Relaxed structures: amorphous Hf75Sr25 oxide

A learned potential made each cell by melting and quenching, and DFT then relaxed it at 0 K.

A cell of the glass, with its volume free (Hf27O63Sr9), relaxed in r2SCAN+rVV10:
99
Lattice="11.1525 0 0 0 11.1525 0 0 0 11.1525" pbc="T T T"
Sr 8.114 0.709 0.071
O 5.429 5.116 0.075
Hf 9.764 8.561 0.054
Sr 10.055 4.753 0.304
Hf 0.233 1.575 0.414
Hf 1.328 7.147 0.354
O 0.532 9.21 0.723
Hf 4.503 0.57 0.802
Hf 6.129 3.533 0.907
O 1.747 0.479 1.135
O 10.548 7.007 1.201
O 8.367 9.479 1.23
O 5.655 8.401 1.253
O 3.37 9.852 1.341
O 9.887 1.002 1.477
O 0.701 3.161 1.477
O 6.215 1.46 1.821
O 2.888 6.584 1.779
O 7.682 4.415 2.044
Sr 7.41 6.964 2.17
Hf 4.009 8.235 2.398
O 4.712 3.586 2.539
O 3.778 0.719 2.918
O 10.359 4.833 2.933
Hf 1.978 10.681 2.958
Hf 3.792 5.183 3.212
O 5.189 6.659 3.195
O 2.079 8.691 3.306
Sr 8.77 11.052 3.305
Hf 0.56 3.441 3.386
Sr 0.015 7.048 3.607
Hf 5.352 1.839 3.706
O 0.075 10.805 3.673
Hf 8.646 4.19 3.799
O 2.016 4.681 3.816
O 9.795 2.452 3.95
O 8.563 6.236 4.251
O 4.4 9.1 4.283
O 6.868 3.118 4.396
O 6.398 0.252 4.483
O 1.345 1.959 4.654
O 6.696 8.268 4.663
O 9.535 8.919 4.705
O 3.176 6.727 4.949
O 4.859 4.905 5.13
O 2.137 10.5 5.136
O 4.192 2.35 5.301
Hf 5.255 6.927 5.263
O 0.049 4.04 5.583
Hf 2.722 8.582 5.553
Hf 5.745 9.975 5.628
Hf 11.075 10.087 5.555
Hf 10.646 1.989 5.722
Hf 8.345 7.658 5.652
O 0.719 8.183 5.68
O 9.436 0.308 5.99
Hf 2.797 1.128 6.023
O 8.546 4.165 5.994
Hf 6.518 4.133 6.127
Sr 2.554 4.62 6.386
O 6.738 6.176 6.489
O 4.593 8.276 6.681
O 4.389 11.08 6.669
O 0.721 0.619 6.768
O 7.378 9.395 6.836
O 9.657 6.856 6.993
Hf 10.178 4.892 7.155
O 10.407 9.473 7.482
O 2.505 2.287 7.643
O 10.311 2.716 7.615
O 2.223 8.477 7.635
O 0.774 5.745 7.663
Hf 0.304 7.712 7.822
Hf 8.685 10.457 7.828
O 6.53 3.397 7.948
O 7.747 0.951 8.449
O 3.936 5.851 8.388
Hf 0.716 1.698 8.649
Hf 3.887 7.741 8.643
Sr 5.147 1.241 8.748
Hf 8.447 2.827 8.883
O 9.094 4.747 8.88
Sr 6.754 5.825 9.3
O 5.699 8.113 9.381
O 8.58 9.716 9.731
O 0.619 0.062 9.802
O 11.092 7.798 9.763
O 9.993 2.035 10.013
O 3.534 0.077 10.149
O 1.428 2.661 10.126
Sr 3.169 4.276 10.305
O 2.705 8.183 10.308
O 7.522 3.083 10.617
O 1.151 5.441 10.783
Hf 2.029 10.135 10.781
O 8.099 7.285 10.907
Hf 6.747 8.953 10.857
O 5.98 10.819 10.884
O 4.653 2.361 11.04

A cell of the glass, with its volume free (Hf27O63Sr9), relaxed in r2SCAN+rVV10:
99
Lattice="10.9543 0 0 0 10.9543 0 0 0 10.9543" pbc="T T T"
O 4.635 2.903 0.376
Sr 8.75 1.633 0.625
Sr 2.918 5.183 0.566
Hf 7.111 9.215 0.774
O 10.628 10.892 0.838
O 0.298 3.523 0.94
Hf 3.769 8.58 0.853
Hf 0.293 7.359 1.069
O 9.509 6.08 1.233
O 1.97 8.33 1.619
O 4.096 6.794 1.916
O 4.272 0.97 1.971
O 8.68 3.724 1.973
O 5.431 8.989 2.015
Sr 1.617 1.844 2.1
O 7.562 10.645 2.117
O 6.082 4.669 2.249
O 1.065 5.921 2.249
O 10.035 8.434 2.33
Hf 4.855 3.044 2.381
O 7.497 7.719 2.367
O 3.095 3.853 2.581
Hf 10.479 4.579 2.56
Hf 10.516 10.366 2.801
Hf 5.833 6.628 2.878
Hf 5.733 10.855 3.042
O 10.098 1.341 3.055
O 1.423 10.588 3.177
O 6.354 2.042 3.34
Hf 7.568 3.814 3.668
O 0.87 3.449 3.87
Sr 2.427 7.286 3.893
Hf 8.843 7.573 3.853
O 4.149 9.848 3.969
O 7.405 5.84 4.2
O 10.279 6.247 4.182
O 3.139 1.773 4.391
O 9.509 3.881 4.405
O 4.783 4.134 4.619
Hf 2.774 3.77 4.682
O 5.022 6.811 4.667
O 9.84 9.61 4.683
O 6.484 10.613 4.843
Hf 10.541 2.041 4.911
Hf 2.668 10.787 4.867
O 7.836 8.255 5.507
O 7.157 3.618 5.618
O 1.886 5.456 5.612
O 1.893 8.964 5.642
O 0.751 0.521 5.738
O 8.911 1.296 5.695
Hf 10.732 5.088 5.895
Sr 5.295 8.785 5.934
Hf 8.158 10.464 5.906
Hf 5.976 5.244 6.008
Sr 5.275 1.868 6.053
O 10.902 3.166 6.54
Hf 0.191 9.546 6.471
O 3.639 10.95 6.613
O 3.08 3.397 6.651
O 9.071 5.466 6.82
O 10.746 7.447 6.887
O 7.032 0.426 7.312
Hf 8.676 7.399 7.294
O 4.495 6.236 7.38
O 6.853 6.601 7.409
O 9.214 9.476 7.368
Sr 8.42 2.928 7.607
O 5.748 3.83 7.557
Hf 2.777 5.207 7.636
Sr 1.872 1.691 7.712
O 0.701 4.935 8.201
O 2.192 7.125 8.182
O 0.966 10.267 8.212
Sr 3.218 9.229 8.334
O 5.758 8.973 8.431
Hf 0.41 6.99 8.909
O 4.63 1.277 9.048
Hf 5.658 7.014 9.053
Hf 6.479 0.054 9.155
O 9.203 6.866 9.226
O 3.434 4.23 9.276
O 10.812 1.797 9.442
Hf 5.407 3.378 9.429
O 6.999 2.023 9.701
Hf 0.097 3.748 9.927
O 9.156 4.124 9.857
O 6.372 5.116 9.963
O 4.049 7.452 10.206
Hf 0.783 10.772 10.194
O 0.395 8.54 10.263
O 7.96 10.334 10.286
O 2.065 1.459 10.614
Hf 8.266 5.776 10.649
O 0.722 5.862 10.551
O 7.013 7.471 10.615
O 2.756 10.069 10.636
Hf 3.944 0.877 10.889
O 5.378 10.247 10.871

A cell of the glass, with its volume free (Hf27O63Sr9), relaxed in r2SCAN+rVV10:
99
Lattice="11.0099 0 0 0 11.0099 0 0 0 11.0099" pbc="T T T"
O 3.233 1.433 0.099
Sr 2.134 5.919 0.134
O 5.599 10.212 0.069
O 6.276 7.638 0.345
Hf 9.926 10.662 0.591
O 3.414 3.952 0.721
O 2.772 9.679 0.777
O 6.722 2.453 0.935
Hf 4.477 8.531 1.001
O 0.115 8.974 1.043
O 8.546 9.127 0.999
O 0.813 0.526 1.097
Hf 9.837 7.432 1.589
Sr 5.011 0.953 1.802
Sr 5.424 4.688 1.839
O 9.305 0.913 1.913
O 3.639 6.871 1.94
Sr 1.912 2.576 1.975
Hf 8.534 2.72 1.983
O 9.255 5.584 2.344
O 0.601 6.643 2.359
Hf 1.415 9.999 2.467
O 5.049 9.561 2.643
O 10.523 3.202 2.863
O 7.254 1.367 3.193
Sr 7.512 9.953 3.315
O 2.813 0.242 3.357
O 7.666 3.978 3.375
O 1.987 4.605 3.373
O 8.807 7.855 3.387
O 4.876 2.867 3.528
Hf 10.984 5.075 3.517
O 10.835 10.3 3.576
O 2.109 8.609 3.731
Hf 2.696 6.589 3.833
O 6.024 5.932 3.9
Hf 8.027 6.045 3.998
Hf 3.927 9.774 4.399
Hf 6.599 2.665 4.503
Sr 10.432 1.4 4.605
O 4.254 7.806 4.622
O 9.665 5.659 5.044
O 5.728 10.439 5.045
O 1.024 6.392 5.065
Sr 10.742 8.497 5.084
Sr 3.157 3.028 5.254
O 3.677 5.423 5.483
O 8.205 1.574 5.665
Hf 5.367 6.559 5.692
O 7.321 7.221 5.793
O 10.441 3.519 6.068
O 7.193 3.998 6.112
O 5.482 2.044 6.236
O 1.401 1.62 6.252
O 3.097 9.986 6.291
Hf 6.485 0.255 6.694
Hf 10.972 5.597 6.74
O 1.623 4.383 6.811
O 8.088 9.931 6.855
Hf 8.772 3.001 7.042
O 10.893 10.179 7.076
O 4.039 7.443 7.21
O 9.963 7.359 7.186
Hf 1.703 10.954 7.264
Hf 8.081 7.923 7.537
O 5.521 5.517 7.571
Hf 3.138 5.558 7.635
O 3.737 3.501 7.747
Hf 5.768 3.507 7.657
Hf 0.824 2.908 7.944
O 5.211 10.661 8.016
O 7.644 1.259 8.13
O 10.149 1.768 8.096
O 1.433 6.498 8.143
O 10.093 4.528 8.339
Hf 9.321 10.919 8.321
Hf 4.178 9.007 8.367
O 7.656 3.666 8.693
O 6.258 8.344 8.733
O 2.012 1.343 8.774
O 7.785 6.385 8.793
O 2.331 9.728 8.918
Sr 0.177 8.202 9.209
O 8.861 9.046 9.159
O 5.459 2.545 9.463
O 1.579 3.787 9.616
O 4.003 5.289 9.572
Hf 5.783 6.409 9.63
O 10.921 10.735 9.789
Hf 3.473 3.109 9.929
Hf 8.775 5.06 9.949
Hf 7.368 2.155 10.107
O 4.046 7.837 10.055
O 8.302 0.252 10.33
Hf 1.96 0.058 10.479
Hf 7.172 9.257 10.473
O 6.83 5.128 10.766
O 9.948 6.506 10.785
O 8.964 3.242 10.993
